Relaxed crystal structures

Hf4TaCuSn3 (P-31m), relaxed in r2SCAN:
{"group": "P-31m", "cell": {"a": 8.481, "c": 5.712}, "sites": [["Ta", "2c", "1/3", "2/3", 0], ["Hf", "2d", "1/3", "2/3", 0.5], ["Hf", "6k", 0.2637, 0, 0.2459], ["Sn", "6k", 0.6115, 0, 0.2459], ["Cu", "1a", 0, 0, 0], ["Cu", "1b", 0, 0, 0.5]]}

Hf3Ta2CuSn3 (P63/mcm), relaxed in r2SCAN:
{"group": "P6_3/mcm", "cell": {"a": 8.427, "c": 5.638}, "sites": [["Ta", "4d", "1/3", "2/3", 0], ["Hf", "6g", 0.2655, 0, 0.25], ["Sn", "6g", 0.6114, 0, 0.25], ["Cu", "2b", 0, 0, 0]]}

Hf4Ru3CuSb4 (P-43m), relaxed in r2SCAN:
{"group": "P-43m", "cell": {"a": 6.25}, "sites": [["Hf", "4e", 0.2512, 0.2512, 0.2512], ["Sb", "4e", 0.7503, 0.7503, 0.7503], ["Ru", "3c", 0, 0.5, 0.5], ["Cu", "1a", 0, 0, 0]]}

Zr3Ta2CuSn3 (P63/mcm), relaxed in r2SCAN:
{"group": "P6_3/mcm", "cell": {"a": 8.489, "c": 5.688}, "sites": [["Ta", "4d", "1/3", "2/3", 0], ["Zr", "6g", 0.2665, 0, 0.25], ["Sn", "6g", 0.6116, 0, 0.25], ["Cu", "2b", 0, 0, 0]]}
